Computed properties of TaPd4Au3 (I4/mmm)

TaPd4Au3 was modelled from VPd4Au3 (I4/mmm; itself a constructed crystal) by replacing V by Ta.

The geometry is from r2SCAN (VASP, 500 eV cutoff) under symmetry constraints. Values from PBEsol (VASP) and the machine-learned potential PET-OMat-S follow a separate relaxation.

Computing times, on virtual CPUs of a shared Intel Xeon server
Method | k-points | One run
r2SCAN (VASP) | 6×6×6 | not given
r2SCAN (GPAW) | 6×6×6 | 17 min on 8 CPUs
PBEsol (VASP) | 6×6×6 | not given
MS1 (VASP) | 6×6×6 | not given
PET-OMat-S | n/a | under 1 s on 1 CPU
One run is the wall time to compute the 16-atom cell from scratch, at fixed geometry with those k-points, plus any analysis of its bands, orbitals and charges, which differs between methods.

The density of states is a broadened average over interpolated bands, and can be 20% or more from the value at the Fermi level itself.

The crystal is tetragonal (I4/mmm). Its 16-atom cell in POSCAR format:
TaPd4Au3
1.0
5.7119 0 0
0 5.7118 0
0 -2.8559 7.9271
Ta Pd Au
2 8 6
Direct
0 0 0
0.5 0.5 0
0.25 0.368 0.2361
0.75 0.632 0.7639
0.75 0.368 0.2361
0.25 0.632 0.7639
0.75 0.868 0.2361
0.25 0.132 0.7639
0.25 0.868 0.2361
0.75 0.132 0.7639
0.5 0 0
0.5 0.7549 0.5099
0.5 0.2451 0.4901
0 0.5 0
0 0.2549 0.5099
0 0.7451 0.4901

Formation energy (eV/atom): r2SCAN gives −0.275, PBEsol gives −0.280, PET-OMat-S gives −0.280
Volume per atom (Å³): r2SCAN gives 16.16, PBEsol gives 15.71, PET-OMat-S gives 16.47
Bulk modulus (GPa): PET-OMat-S gives 159
Density of states within 0.4 eV of E_F (states/eV per atom): r2SCAN gives 0.42, PBEsol gives 0.47

It has no band gap in r2SCAN.

At 0 K, PET-OMat-S finds no imaginary vibration in a supercell of 64 atoms.